Relaxed structures from a DFT study of these cases:
- an O vacancy with added H near the interface of amorphous HfO2 on amorphous In2O3
- an O vacancy near the interface of amorphous HfO2 on amorphous In2O3

They can include metastable forms and reference structures, such as a clean host or a free molecule. Learned potentials proposed many of the starting structures, and made any amorphous part.

A periodic cell (HHf40In52O157, charge +3), relaxed in r2SCAN:
250
Lattice="11 0 0 0 11 0 0 0 26.2338" pbc="T T T"
Hf 7.715 8.136 0.223
Hf 5.579 5.487 0.316
O 9.522 7.161 0.28
O 5.821 9.476 0.261
O 10.959 4.577 0.4
O 3.877 6.441 0.499
O 1.033 0.843 0.573
In 1.791 5.678 0.562
In 9.814 0.232 0.676
O 7.704 0.891 0.767
O 2.688 3.683 0.986
O 2.759 9.696 1.115
In 5.692 0.356 1.395
In 0.725 2.91 1.402
In 4.268 8.293 1.361
O 3.751 1.288 1.587
O 6.474 7.176 1.593
O 8.654 9.373 1.644
O 9.871 2.007 1.92
In 10.735 8.334 1.873
In 7.888 2.879 2.041
O 1.522 7.244 2.044
O 5.565 4.612 2.09
In 2.092 0.171 2.456
O 6.067 2.027 2.652
In 4.171 3.085 2.681
O 0.951 4.747 2.882
O 0.177 10.186 3.038
O 8.164 4.713 3.15
O 5.578 10.194 3.233
O 1.316 1.965 3.301
In 7.472 9.272 3.305
In 6.303 6.053 3.439
O 4.285 7.476 3.363
In 10.108 5.378 3.57
In 2.353 6.444 3.745
O 10.02 7.484 3.706
In 10.248 1.493 3.964
O 8.215 2.021 4.091
O 3.477 4.543 4.132
O 7.11 7.654 4.442
O 2.64 10.587 4.509
In 6.296 0.984 4.589
O 4.292 2.034 4.643
In 1.573 3.612 4.624
In 4.211 9.077 4.796
O 10.401 3.484 4.875
O 7.87 10.476 4.937
In 0.746 9.586 4.999
O 2.219 8.064 5.202
In 8.116 3.756 5.294
O 6.299 5.111 5.385
O 1.281 5.61 5.523
In 8.886 7.587 5.571
O 10.705 0.491 5.713
O 9.172 5.566 5.652
In 4.741 3.744 5.807
In 3.176 0.896 6.137
O 5.065 10.724 6.135
O 6.649 2.49 6.201
O 1.823 2.617 6.454
O 10.325 8.895 6.454
O 4.558 7.961 6.61
In 8.974 10.576 6.656
In 10.749 4.855 6.827
In 2.581 6.762 6.912
In 5.94 6.394 7.136
O 7.534 7.946 7.138
O 4.094 5.233 7.208
O 4.196 2.355 7.467
In 0.307 1.635 7.556
O 9.781 3.156 7.657
O 1.872 10.954 7.65
In 5.671 9.436 7.805
In 6.034 1.49 7.92
O 1.455 5.045 8.129
O 7.388 10.84 8.059
O 10.104 0.128 8.408
O 9.779 6.014 8.441
O 1.556 7.729 8.437
In 2.894 3.645 8.458
O 7.173 5.228 8.589
In 0.425 9.43 8.556
O 4.7 0.007 9.049
In 8.169 7.272 9.034
O 5.884 7.773 9.062
O 1.484 2.195 9.386
In 8.965 3.999 9.408
In 0.549 6.229 9.547
In 2.696 0.425 9.643
O 9.621 8.797 9.624
O 6.54 2.382 9.713
In 8.632 10.92 9.957
O 4.03 4.217 10.073
In 6.05 4.428 10.149
O 1.415 9.996 10.438
O 9.361 1.964 10.598
O 10.612 4.604 10.573
In 5.55 0.897 10.918
O 6.73 10.142 10.868
O 7.85 7.37 11.146
In 5.686 8.073 11.086
In 0.378 2.71 11.157
O 7.853 4.375 11.333
O 3.572 7.443 11.306
O 3.584 1.276 11.413
O 0.548 7.104 11.426
In 3.589 5.4 11.733
O 5.667 5.917 11.668
In 9.692 8.243 11.723
O 1.852 4.264 11.947
In 2.01 8.639 11.891
O 9.144 10.302 11.95
In 8.332 2.656 12.408
O 6.718 1.348 12.563
In 0.049 5.392 12.685
O 0.907 1.411 12.831
In 7.481 5.973 12.774
O 10.24 3.529 13.027
In 2.963 2.417 13.07
O 6.005 8.758 13.076
In 7.316 10.41 13.128
O 9.388 6.776 13.333
O 0.252 8.924 13.286
O 4.234 4.128 13.408
In 10.454 10.845 13.435
O 3.289 9.157 13.491
O 9.176 1.456 14.027
O 7.24 3.649 14.292
O 1.624 3.569 14.414
O 6.137 6.275 14.547
O 3.689 1.049 14.629
O 0.635 6.215 14.609
Hf 4.87 8.238 14.592
O 8.873 9.398 14.56
Hf 0.047 2.443 14.67
In 2.326 10.409 14.799
Hf 5.424 4.253 14.99
Hf 10.451 7.925 15.039
O 6.893 0.315 15.141
H 2.546 7.523 15.108
O 0.517 0.371 15.242
O 3.334 6.877 15.206
Hf 2.157 5.156 15.47
Hf 7.938 2.153 15.628
O 1.396 8.545 15.632
O 9.68 3.515 15.72
O 6.441 8.567 15.787
O 3.628 3.86 16.073
O 9.087 6.414 16.149
O 3.927 9.587 16.095
Hf 4.952 0.61 16.212
O 5.909 2.536 16.293
Hf 8.106 9.994 16.443
O 9.166 0.776 16.59
Hf 7.159 6.835 16.551
O 0.882 2.368 16.694
O 5.758 5.307 16.798
O 10.041 9.132 16.8
Hf 9.38 4.665 17.311
O 1.63 5.019 17.321
Hf 0.06 0.75 17.482
O 8.04 3.157 17.529
Hf 2.233 8.591 17.48
O 6.291 10.711 17.488
O 3.617 1.089 17.627
Hf 2.597 3.022 17.732
O 7.833 8.316 17.8
O 1.451 10.302 17.901
Hf 6.29 3.926 18.122
O 0.695 7.469 18.13
O 7.689 5.582 18.295
O 4.449 3.315 18.611
O 10.599 4.444 18.81
Hf 9.938 8.594 18.835
O 8.556 10.332 18.785
O 1.51 1.599 19.03
O 10.064 1.587 19.057
Hf 6.606 9.668 19.135
O 3.243 9.066 19.2
Hf 1.194 5.809 19.389
O 3.126 6.345 19.407
O 5.841 7.83 19.355
Hf 2.98 0.141 19.48
O 2.158 3.885 19.612
O 9.069 7.198 19.918
O 5.016 10.726 19.939
O 6.136 4.457 20.128
Hf 0.242 2.914 20.176
O 10.546 9.895 20.238
Hf 7.16 6.401 20.26
Hf 8.958 0.575 20.447
Hf 4.034 7.63 20.507
O 7.227 1.79 20.596
Hf 4.13 3.609 20.578
O 0.51 7.395 20.633
O 3.667 1.661 20.833
O 7.25 10.225 21.042
O 0.315 4.883 21.184
O 1.955 10.706 21.241
O 8.458 5.106 21.282
O 9.598 2.459 21.374
O 5.48 6.647 21.502
Hf 5.682 0.745 21.599
Hf 0.86 9.063 21.747
Hf 7.482 3.47 21.86
Hf 9.917 6.501 21.862
O 1.114 2.441 21.998
O 3.223 4.729 21.953
O 7.806 7.563 21.998
O 2.788 8.024 22.029
O 5.398 2.816 22.169
O 9.354 0.095 22.383
O 10.02 8.498 22.635
O 4.267 10.899 22.739
Hf 2.491 1.042 22.849
Hf 8.069 9.536 22.896
Hf 1.341 4.418 23.032
O 6.466 4.781 23.178
O 0.667 6.438 23.194
Hf 10.242 1.753 23.327
Hf 6.493 6.8 23.402
O 6.8 0.316 23.492
O 8.232 2.781 23.549
Hf 4.451 4.399 23.628
O 6.167 8.831 23.624
O 2.999 2.823 23.8
O 1.167 9.019 23.821
O 0.827 0.575 23.853
O 9.227 6.259 23.895
O 10.777 3.632 24.006
O 4.575 6.432 23.976
Hf 2.629 7.299 24.02
O 2.52 5.215 24.499
Hf 5.03 10.283 24.553
Hf 10.476 7.856 24.698
O 8.582 8.989 24.794
O 3.148 0.432 24.871
O 3.523 8.905 24.933
O 9.352 1.092 25.044
Hf 7.431 1.766 25.129
In 9.39 4.715 25.307
O 6.92 6.538 25.406
O 4.989 3.868 25.504
O 5.487 1.118 25.572
O 1.271 7.341 25.6
Hf 1.764 10.109 25.555
In 3.539 2.249 25.876
O 7.822 3.599 26.197
O 10.87 9.495 26.229

A periodic cell (HHf40In52O157, charge +3), relaxed in r2SCAN:
250
Lattice="11 0 0 0 11 0 0 0 26.2338" pbc="T T T"
O 7.771 3.718 0.031
O 10.871 9.521 0.04
O 9.519 7.184 0.307
Hf 7.709 8.162 0.268
O 5.796 9.44 0.294
Hf 5.717 5.423 0.386
O 10.992 4.593 0.464
O 3.992 6.391 0.472
In 9.788 0.249 0.627
O 1.053 0.852 0.564
In 1.848 5.69 0.574
O 7.698 0.916 0.73
O 2.731 3.694 0.994
O 2.775 9.702 1.101
In 5.714 0.319 1.417
In 0.773 2.909 1.42
In 4.218 8.245 1.367
O 3.775 1.277 1.594
O 6.633 7.069 1.646
O 8.664 9.4 1.672
O 9.912 1.986 1.88
In 10.773 8.331 1.914
In 7.928 2.843 2.071
O 1.613 7.274 2.065
O 5.583 4.57 2.16
In 2.138 0.151 2.467
O 6.099 1.995 2.652
In 4.188 3.046 2.723
O 1.054 4.778 2.914
O 0.238 10.164 3.103
O 8.229 4.646 3.18
O 5.669 10.143 3.248
O 1.392 1.952 3.29
O 4.324 7.449 3.356
In 7.538 9.155 3.357
In 6.45 5.944 3.492
In 10.167 5.32 3.594
O 10.011 7.432 3.703
In 2.396 6.408 3.79
In 10.32 1.377 3.899
O 8.283 1.895 4.059
O 3.516 4.49 4.209
In 6.372 0.902 4.538
O 7.15 7.572 4.538
O 2.746 10.504 4.467
O 4.359 1.967 4.642
O 10.442 3.394 4.722
In 1.582 3.589 4.678
In 4.306 8.994 4.826
O 7.93 10.374 4.974
In 0.873 9.563 5.076
O 2.307 7.998 5.283
In 8.303 3.58 5.375
O 6.404 4.99 5.421
O 1.291 5.564 5.592
In 8.967 7.49 5.642
O 10.761 0.425 5.685
O 9.257 5.468 5.691
In 4.816 3.665 5.822
In 3.243 0.825 6.082
O 5.177 10.653 6.135
O 6.725 2.383 6.156
O 1.874 2.52 6.452
O 10.407 8.821 6.471
O 4.665 7.846 6.633
In 9.054 10.511 6.655
In 10.778 4.888 7.01
In 2.652 6.66 6.996
In 6.047 6.264 7.125
O 7.601 7.826 7.216
O 4.207 5.121 7.298
O 9.704 3.011 7.37
In 0.373 1.503 7.51
O 4.26 2.248 7.455
O 1.92 10.78 7.475
In 6.055 1.237 7.723
In 5.819 9.216 7.839
O 1.587 4.935 8.148
O 7.474 10.681 8.094
O 10.104 6.427 8.331
O 10.197 10.985 8.398
In 2.976 3.501 8.491
O 7.314 5.073 8.563
O 1.735 7.601 8.607
In 0.333 9.104 8.553
O 4.775 10.817 8.893
In 8.268 7.068 9.105
In 8.733 3.375 9.212
O 5.982 7.55 9.167
In 2.706 0.124 9.429
O 1.591 2.011 9.353
O 6.684 2.289 9.467
In 0.7 5.976 9.713
O 9.535 8.773 9.765
O 10.465 4.233 9.929
In 8.686 10.707 9.988
In 6.057 4.369 10.082
O 4.091 3.933 10.219
O 1.351 9.864 10.36
O 9.376 1.674 10.545
In 5.681 0.75 10.648
O 6.709 9.952 10.886
In 0.428 2.792 11.03
O 3.712 0.687 11.206
O 7.853 4.103 11.177
O 7.898 7.15 11.24
In 5.722 7.898 11.209
O 3.603 7.367 11.316
O 1.664 4.727 11.43
O 0.39 7.088 11.458
In 3.637 5.338 11.777
O 5.742 5.692 11.828
In 1.949 8.538 11.819
In 9.609 8.22 11.852
In 8.371 2.43 12.243
O 8.895 10.25 12.225
O 6.565 1.345 12.458
In 7.746 5.569 12.683
O 1.083 1.7 12.75
In 3.161 1.734 12.793
O 10.234 3.66 12.801
In 0.256 5.458 12.9
O 5.767 8.684 13.206
In 6.965 10.375 13.155
O 3.872 3.646 13.272
O 0.08 8.932 13.302
O 9.399 6.666 13.483
O 2.986 8.997 13.557
H 2.936 3.843 13.711
In 10.136 10.741 13.801
O 9.23 1.652 13.964
O 7.132 3.974 14.125
O 1.585 4.087 14.236
O 4.175 6.024 14.322
Hf 0.18 2.667 14.544
O 3.69 0.892 14.575
O 0.82 6.464 14.674
Hf 4.47 8.089 14.738
In 2.155 10.377 14.828
Hf 5.218 4.286 14.925
O 8.961 9.392 15.038
O 6.963 0.445 15.143
O 0.507 0.595 15.11
Hf 10.375 7.834 15.077
Hf 7.951 2.404 15.489
O 9.694 3.763 15.556
Hf 2.38 5.571 15.609
O 6.192 8.073 15.74
O 0.953 8.879 15.804
O 3.546 3.892 15.981
O 3.825 9.724 16.045
O 5.886 2.632 16.14
Hf 4.932 0.616 16.194
O 3.256 7.251 16.32
O 9.132 6.634 16.412
O 9.21 1.151 16.484
O 0.949 2.532 16.534
O 5.971 5.357 16.537
Hf 8.213 10.418 16.693
Hf 7.131 7.135 17.114
Hf 9.389 4.765 17.27
O 6.116 10.46 17.345
O 8.013 3.274 17.398
O 1.718 5.116 17.404
Hf 2.245 8.64 17.364
Hf 0.114 0.851 17.487
O 10.157 10.024 17.468
O 3.757 1.27 17.645
Hf 2.543 3.149 17.706
O 1.701 10.572 17.785
O 8.146 8.677 17.91
Hf 6.281 4.055 18.04
O 0.679 7.531 18.118
O 7.713 5.554 18.413
O 4.403 3.606 18.527
O 8.045 0.004 18.776
O 10.606 4.507 18.767
O 6.068 7.701 18.938
O 1.506 1.739 18.962
Hf 10.107 8.623 18.969
O 10.091 1.652 19.087
O 3.208 9.121 19.131
Hf 6.543 9.745 19.172
Hf 2.962 0.227 19.383
Hf 1.2 5.88 19.393
O 2.128 3.954 19.648
O 3.114 6.362 19.599
O 8.995 7.296 19.974
O 4.962 10.709 19.977
O 6.095 4.544 20.14
Hf 0.22 3.012 20.171
O 10.358 10.027 20.331
Hf 7.156 6.439 20.369
Hf 8.889 0.726 20.459
Hf 4.105 3.722 20.536
Hf 3.901 7.824 20.523
O 0.435 7.601 20.588
O 7.152 1.899 20.678
O 3.709 1.756 20.761
O 7.204 10.243 21.096
O 0.293 5 21.165
O 1.908 10.817 21.171
O 8.492 5.151 21.3
O 9.563 2.564 21.391
O 5.508 7.095 21.396
Hf 5.64 0.828 21.627
Hf 0.796 9.226 21.809
Hf 7.436 3.567 21.891
Hf 9.897 6.587 21.898
O 1.101 2.543 21.982
O 3.206 4.785 21.959
O 2.688 8.174 22.016
O 7.836 7.565 22.126
O 5.344 2.902 22.236
O 9.273 0.214 22.436
O 9.993 8.59 22.69
O 4.216 10.965 22.744
Hf 2.462 1.133 22.825
Hf 8.071 9.623 22.925
Hf 1.333 4.492 23.024
O 6.378 4.989 23.013
O 0.719 6.532 23.131
Hf 10.213 1.849 23.325
Hf 6.364 6.971 23.435
O 6.75 0.452 23.515
O 8.184 2.947 23.606
Hf 4.419 4.462 23.616
O 6.15 8.98 23.632
O 0.785 0.624 23.764
O 2.97 2.885 23.81
O 4.455 6.54 23.81
O 1.131 9.086 23.867
O 10.787 3.707 24.025
O 9.338 6.293 23.957
Hf 2.556 7.36 24.012
O 2.499 5.265 24.518
Hf 4.978 10.36 24.57
Hf 10.451 7.918 24.747
O 8.565 9.055 24.843
O 3.103 0.503 24.861
O 3.497 8.962 24.921
O 9.329 1.216 25.047
Hf 7.385 1.849 25.134
In 9.421 4.76 25.375
O 6.862 6.618 25.378
O 5.056 3.899 25.457
O 5.461 1.142 25.619
O 1.252 7.354 25.626
Hf 1.765 10.162 25.589
In 3.566 2.29 25.883

A periodic cell (HHf40In52O157, net moment 1 μB), relaxed in r2SCAN:
250
Lattice="11 0 0 0 11 0 0 0 26.2338" pbc="T T T"
O 10.882 9.486 -0.002
Hf 7.713 8.127 0.234
O 5.83 9.472 0.242
Hf 5.534 5.514 0.318
O 9.522 7.155 0.278
O 10.978 4.559 0.384
O 3.844 6.476 0.51
O 1.051 0.845 0.551
In 1.774 5.696 0.643
In 9.832 0.226 0.66
O 7.731 0.843 0.735
O 2.705 3.685 0.982
O 2.783 9.705 1.099
In 5.721 0.351 1.386
In 0.743 2.905 1.396
In 4.295 8.308 1.424
O 3.774 1.288 1.586
O 6.44 7.196 1.608
O 8.653 9.334 1.671
O 9.875 1.998 1.899
In 10.717 8.343 1.908
In 7.913 2.917 2.041
O 5.565 4.624 2.085
O 1.523 7.296 2.078
In 2.109 0.173 2.45
O 6.099 2.032 2.619
In 4.185 3.089 2.69
O 0.994 4.791 2.866
O 8.248 4.821 2.902
O 0.174 10.219 3.032
O 5.593 10.19 3.218
O 1.342 1.981 3.275
In 6.48 5.97 3.438
O 4.248 7.52 3.4
In 7.473 9.249 3.351
In 10.121 5.364 3.586
In 2.349 6.482 3.796
O 10.081 7.492 3.771
In 10.252 1.493 3.938
O 8.222 2.114 4.11
O 3.494 4.542 4.154
O 7.179 7.606 4.467
O 2.642 10.603 4.499
In 6.314 1.008 4.577
O 4.333 2.033 4.646
In 1.582 3.632 4.631
O 10.439 3.478 4.804
In 4.198 9.087 4.839
O 7.884 10.528 4.921
In 0.745 9.611 5.01
O 2.21 8.092 5.272
O 6.388 5.041 5.406
In 8.259 3.622 5.589
O 9.188 5.522 5.623
O 1.3 5.617 5.554
O 10.688 0.511 5.698
In 8.953 7.554 5.655
In 4.764 3.751 5.823
In 3.176 0.901 6.146
O 5.059 10.714 6.161
O 6.656 2.42 6.253
O 1.818 2.596 6.43
O 10.34 8.943 6.481
O 4.578 7.942 6.629
In 8.96 10.59 6.673
In 10.759 4.952 6.916
In 2.603 6.781 6.988
In 5.989 6.381 7.131
O 7.544 7.942 7.156
O 4.144 5.232 7.25
In 0.308 1.643 7.533
O 4.184 2.373 7.483
O 9.622 3.173 7.482
O 1.863 10.952 7.652
In 5.678 9.394 7.846
In 5.985 1.431 7.936
O 1.502 5.045 8.147
O 7.378 10.809 8.096
O 9.975 6.418 8.234
O 10.095 0.17 8.408
In 2.942 3.667 8.544
O 1.622 7.742 8.544
O 7.25 5.198 8.622
In 0.388 9.388 8.568
O 4.691 0.008 9.068
In 8.219 7.237 9.062
O 5.923 7.723 9.088
O 1.472 2.223 9.378
In 8.71 3.621 9.395
In 0.573 6.164 9.622
In 2.656 0.421 9.651
O 6.607 2.446 9.663
O 9.565 8.882 9.67
In 8.616 10.868 9.987
O 4.01 4.231 10.203
In 6.005 4.53 10.196
O 10.392 4.505 10.218
O 1.335 10.043 10.47
O 9.32 1.891 10.655
In 5.569 0.92 10.925
O 6.666 10.105 10.907
In 0.358 2.885 11.116
In 5.63 8.106 11.115
O 7.86 7.374 11.169
O 3.534 7.503 11.155
O 3.588 1.248 11.399
O 7.756 4.341 11.409
O 0.448 7.148 11.437
O 1.676 4.638 11.675
O 5.646 5.997 11.706
In 9.659 8.282 11.776
In 3.584 5.493 11.911
In 1.98 8.629 11.856
O 9.063 10.319 12.029
In 8.305 2.659 12.478
O 6.721 1.294 12.584
O 0.95 1.56 12.774
In 7.495 5.997 12.78
In 0.111 5.514 12.861
O 10.243 3.644 12.963
In 3.03 2.35 13.099
O 4.441 3.87 13.242
O 5.886 8.694 13.165
In 7.224 10.319 13.182
O 0.21 9.008 13.285
In 10.503 10.968 13.333
O 9.4 6.801 13.386
O 3.186 9.075 13.528
H 3.511 6.302 13.836
O 9.265 1.533 14.045
O 7.308 3.571 14.318
O 1.671 3.821 14.286
O 3.686 1.034 14.627
Hf 0.15 2.598 14.623
O 6.225 6.151 14.552
O 8.797 9.336 14.626
O 0.677 6.335 14.743
Hf 4.642 8.116 14.682
In 2.289 10.421 14.794
Hf 5.469 4.184 14.929
Hf 10.435 8.02 15.093
O 6.92 0.317 15.163
O 0.524 0.488 15.162
Hf 2.33 5.433 15.523
Hf 8.003 2.13 15.663
O 9.741 3.553 15.726
O 1.246 8.775 15.679
O 6.297 8.487 15.812
O 3.638 3.892 15.969
O 3.922 9.687 16.049
Hf 4.969 0.579 16.201
O 9.087 6.443 16.181
O 3.421 7.075 16.154
O 5.945 2.523 16.306
Hf 7.115 6.816 16.521
Hf 8.09 9.981 16.47
O 9.184 0.737 16.613
O 0.965 2.394 16.621
O 5.793 5.241 16.779
O 10.022 9.177 16.87
Hf 9.394 4.703 17.301
O 1.715 5.017 17.342
Hf 2.338 8.46 17.315
Hf 0.144 0.737 17.412
O 8.096 3.156 17.532
O 6.285 10.691 17.506
O 3.68 1.115 17.624
Hf 2.623 3.071 17.667
O 7.803 8.303 17.787
O 1.532 10.33 17.853
Hf 6.321 3.901 18.105
O 0.729 7.435 18.09
O 7.686 5.565 18.311
O 4.453 3.368 18.577
O 10.628 4.434 18.785
O 8.543 10.296 18.817
Hf 9.999 8.574 18.852
O 10.11 1.528 19.032
O 1.532 1.613 18.967
O 3.212 8.991 19.138
Hf 6.61 9.621 19.133
Hf 2.954 0.085 19.377
Hf 1.227 5.801 19.366
O 5.843 7.786 19.359
O 3.165 6.252 19.534
O 2.16 3.86 19.606
O 9.069 7.187 19.916
O 4.982 10.641 19.936
Hf 0.262 2.894 20.127
O 6.148 4.432 20.136
Hf 7.159 6.377 20.255
O 10.558 9.891 20.255
Hf 8.971 0.556 20.419
Hf 4.121 3.601 20.545
Hf 4.038 7.642 20.504
O 7.224 1.763 20.568
O 0.503 7.413 20.599
O 3.693 1.643 20.783
O 7.227 10.202 21.048
O 0.322 4.886 21.164
O 1.974 10.689 21.208
O 9.608 2.447 21.333
O 8.466 5.092 21.29
O 5.486 6.645 21.52
Hf 5.661 0.72 21.551
Hf 0.878 9.058 21.748
Hf 7.474 3.448 21.834
Hf 9.924 6.497 21.846
O 1.124 2.433 21.97
O 3.227 4.689 21.957
O 7.817 7.549 22.002
O 2.791 8.016 22.041
O 5.399 2.794 22.159
O 9.345 0.086 22.366
O 10.027 8.492 22.636
O 4.275 10.889 22.73
Hf 2.505 1.033 22.813
Hf 8.064 9.527 22.889
Hf 1.346 4.413 23.007
O 6.477 4.759 23.175
O 0.674 6.432 23.173
Hf 10.251 1.744 23.287
Hf 6.505 6.779 23.403
O 6.803 0.285 23.494
O 8.235 2.735 23.508
Hf 4.457 4.376 23.617
O 6.166 8.808 23.623
O 0.839 0.554 23.803
O 3.01 2.798 23.797
O 1.168 8.998 23.832
O 9.233 6.25 23.895
O 10.775 3.621 23.979
O 4.589 6.41 23.999
Hf 2.631 7.276 24.031
O 2.526 5.197 24.472
Hf 5.04 10.274 24.548
Hf 10.475 7.85 24.701
O 8.577 8.978 24.797
O 3.156 0.424 24.858
O 3.524 8.899 24.914
O 9.386 1.077 25.017
Hf 7.455 1.734 25.111
In 9.402 4.705 25.305
O 6.919 6.522 25.422
O 4.985 3.878 25.509
Hf 1.783 10.101 25.55
O 5.498 1.117 25.564
O 1.262 7.301 25.599
In 3.55 2.241 25.874
O 7.857 3.547 26.157

A periodic cell (HHf40In52O157, charge +3), relaxed in r2SCAN:
250
Lattice="11 0 0 0 11 0 0 0 26.2338" pbc="T T T"
Hf 7.708 8.162 0.211
O 5.824 9.503 0.238
Hf 5.535 5.529 0.293
O 9.515 7.178 0.263
O 10.955 4.59 0.391
O 3.841 6.492 0.49
O 1.034 0.854 0.562
In 1.767 5.708 0.59
In 9.814 0.251 0.652
O 7.707 0.905 0.748
O 2.686 3.707 0.961
O 2.765 9.716 1.104
In 5.695 0.379 1.379
In 0.731 2.92 1.39
In 4.285 8.327 1.384
O 3.751 1.31 1.567
O 6.446 7.22 1.591
O 8.651 9.385 1.638
O 9.879 2.015 1.905
In 10.718 8.358 1.876
In 7.898 2.887 2.023
O 5.541 4.645 2.062
O 1.501 7.272 2.064
In 2.1 0.179 2.454
O 6.07 2.05 2.638
In 4.172 3.096 2.672
O 0.956 4.763 2.873
O 0.175 10.205 3.043
O 8.159 4.719 3.135
O 5.58 10.199 3.207
O 1.324 1.975 3.285
In 7.47 9.265 3.302
In 6.303 6.053 3.43
O 4.274 7.484 3.374
In 10.106 5.386 3.566
O 9.993 7.492 3.7
In 2.347 6.452 3.753
In 10.255 1.484 3.952
O 8.22 2.014 4.071
O 3.475 4.538 4.131
O 7.096 7.654 4.445
O 2.642 10.583 4.506
In 6.3 0.979 4.575
O 4.3 2.021 4.634
In 1.57 3.611 4.624
In 4.211 9.069 4.819
O 10.4 3.485 4.851
O 7.871 10.47 4.934
In 0.745 9.589 5.005
O 2.216 8.065 5.22
In 8.118 3.746 5.279
O 6.299 5.098 5.378
O 1.279 5.607 5.522
O 9.169 5.56 5.644
In 8.871 7.583 5.581
O 10.711 0.492 5.71
In 4.744 3.728 5.802
In 3.184 0.884 6.139
O 5.07 10.701 6.135
O 6.66 2.472 6.194
O 1.83 2.596 6.444
O 10.315 8.89 6.452
O 4.557 7.937 6.63
In 8.982 10.582 6.654
In 10.746 4.861 6.83
In 2.583 6.751 6.922
O 4.093 5.211 7.208
In 5.937 6.361 7.156
O 7.515 7.915 7.153
O 4.206 2.342 7.463
In 0.329 1.622 7.57
O 9.797 3.141 7.641
O 1.878 10.93 7.662
In 5.689 9.397 7.825
In 6.037 1.458 7.907
O 1.461 5.022 8.124
O 7.399 10.817 8.06
O 10.12 0.114 8.408
O 9.79 6.027 8.431
O 1.557 7.713 8.448
In 2.918 3.638 8.473
O 7.167 5.188 8.606
In 0.413 9.401 8.578
O 4.714 10.971 9.038
In 8.159 7.242 9.054
O 5.886 7.731 9.098
O 1.53 2.174 9.405
In 8.958 3.965 9.383
In 0.57 6.197 9.561
O 9.581 8.805 9.627
In 2.702 0.363 9.652
O 6.546 2.333 9.711
In 8.651 10.892 9.967
O 4.026 4.208 10.102
In 6.041 4.375 10.175
O 10.577 4.597 10.548
O 1.404 9.958 10.483
O 9.418 1.923 10.591
In 5.593 0.822 10.906
O 6.769 10.066 10.872
In 5.69 8.005 11.138
In 0.438 2.767 11.159
O 7.853 7.307 11.18
O 7.868 4.3 11.296
O 3.62 1.085 11.447
O 0.501 7.148 11.4
O 3.592 7.421 11.416
O 5.688 5.846 11.745
In 9.668 8.242 11.724
In 3.633 5.339 11.845
O 1.802 4.443 11.887
In 2.002 8.602 11.957
O 9.151 10.294 11.995
In 8.373 2.588 12.37
O 6.767 1.274 12.553
In 0.056 5.424 12.668
O 0.973 1.426 12.798
In 7.56 5.833 12.784
O 10.271 3.535 13.01
In 3.061 2.145 13.148
O 5.82 8.803 13.109
In 7.282 10.325 13.15
O 4.408 3.735 13.25
O 9.398 6.754 13.345
O 0.183 8.889 13.345
In 10.579 10.869 13.35
O 3.055 8.95 13.759
O 9.262 1.46 14.018
O 7.266 3.731 14.228
O 1.71 3.509 14.323
O 6.401 6.285 14.548
O 3.817 6.138 14.628
O 0.668 6.224 14.574
Hf 4.744 8.007 14.591
O 8.708 9.305 14.595
O 3.759 0.76 14.705
Hf 0.095 2.451 14.656
Hf 5.35 4.406 14.877
Hf 10.27 7.884 15.023
H 1.769 7.957 15.06
O 0.565 0.347 15.22
O 6.94 0.446 15.154
In 2.353 10.266 15.212
Hf 2.21 5.141 15.33
Hf 8.011 2.272 15.562
O 9.746 3.59 15.69
O 1.231 8.362 15.763
O 6.261 8.558 15.811
O 3.636 3.723 15.992
O 9.088 6.479 16.148
Hf 5.085 0.904 16.221
O 5.967 2.702 16.246
O 3.672 8.825 16.333
Hf 8.071 10.097 16.432
Hf 7.102 6.895 16.509
O 9.188 0.85 16.573
O 0.894 2.35 16.662
O 5.673 5.414 16.794
O 10.021 9.27 16.773
O 1.725 5.058 17.239
Hf 9.391 4.737 17.278
O 6.201 10.734 17.43
Hf 0.085 0.704 17.46
O 8.046 3.253 17.478
O 3.626 1.086 17.58
Hf 2.586 3.091 17.674
Hf 2.292 8.371 17.748
O 7.811 8.387 17.771
O 1.539 10.256 17.814
Hf 6.277 4.03 18.07
O 0.483 7.41 18.147
O 7.676 5.65 18.268
O 4.458 3.326 18.58
O 10.617 4.443 18.761
Hf 9.842 8.624 18.759
O 8.472 10.421 18.751
O 1.526 1.643 18.994
O 10.097 1.569 19.043
O 2.968 6.667 19.112
Hf 6.549 9.722 19.109
Hf 1.111 5.823 19.377
O 5.8 7.887 19.385
O 3.189 9.153 19.397
Hf 2.978 0.203 19.453
O 2.183 3.969 19.583
O 9.073 7.212 19.911
O 5.021 10.843 19.881
O 6.118 4.505 20.091
Hf 0.249 2.919 20.155
Hf 7.157 6.441 20.245
O 10.518 9.88 20.168
Hf 8.943 0.606 20.417
Hf 4.001 7.608 20.529
O 7.226 1.818 20.584
Hf 4.135 3.607 20.551
O 0.562 7.376 20.694
O 3.633 1.692 20.844
O 7.218 10.242 21.026
O 0.284 4.888 21.164
O 1.901 10.765 21.235
O 9.596 2.485 21.339
O 8.441 5.138 21.263
O 5.472 6.656 21.503
Hf 5.681 0.772 21.59
Hf 0.847 9.096 21.724
Hf 7.481 3.495 21.84
O 3.244 4.81 21.881
Hf 9.908 6.528 21.858
O 1.108 2.47 21.978
O 7.798 7.597 21.979
O 2.797 8.032 22.049
O 5.401 2.842 22.141
O 9.357 0.112 22.346
O 10.017 8.525 22.618
O 4.262 10.909 22.713
Hf 2.484 1.061 22.828
Hf 8.061 9.562 22.876
Hf 1.333 4.44 23.011
O 6.468 4.799 23.165
O 0.626 6.432 23.22
Hf 10.236 1.773 23.302
Hf 6.522 6.813 23.405
O 6.797 0.334 23.472
O 8.23 2.79 23.518
Hf 4.447 4.438 23.596
O 6.165 8.845 23.615
O 3.001 2.862 23.75
O 0.82 0.606 23.846
O 1.161 9.035 23.81
O 9.175 6.288 23.877
O 10.771 3.657 23.985
O 4.597 6.457 23.995
Hf 2.632 7.321 24.037
O 2.533 5.237 24.456
Hf 5.029 10.302 24.537
Hf 10.472 7.878 24.688
O 3.147 0.466 24.85
O 8.574 9.008 24.778
O 3.518 8.939 24.921
O 9.35 1.103 25.017
Hf 7.434 1.789 25.114
In 9.39 4.749 25.297
O 6.918 6.552 25.415
O 4.984 3.901 25.475
Hf 1.763 10.139 25.545
O 5.489 1.144 25.552
O 1.263 7.354 25.599
In 3.546 2.281 25.852
O 7.842 3.601 26.175
O 10.868 9.511 26.217
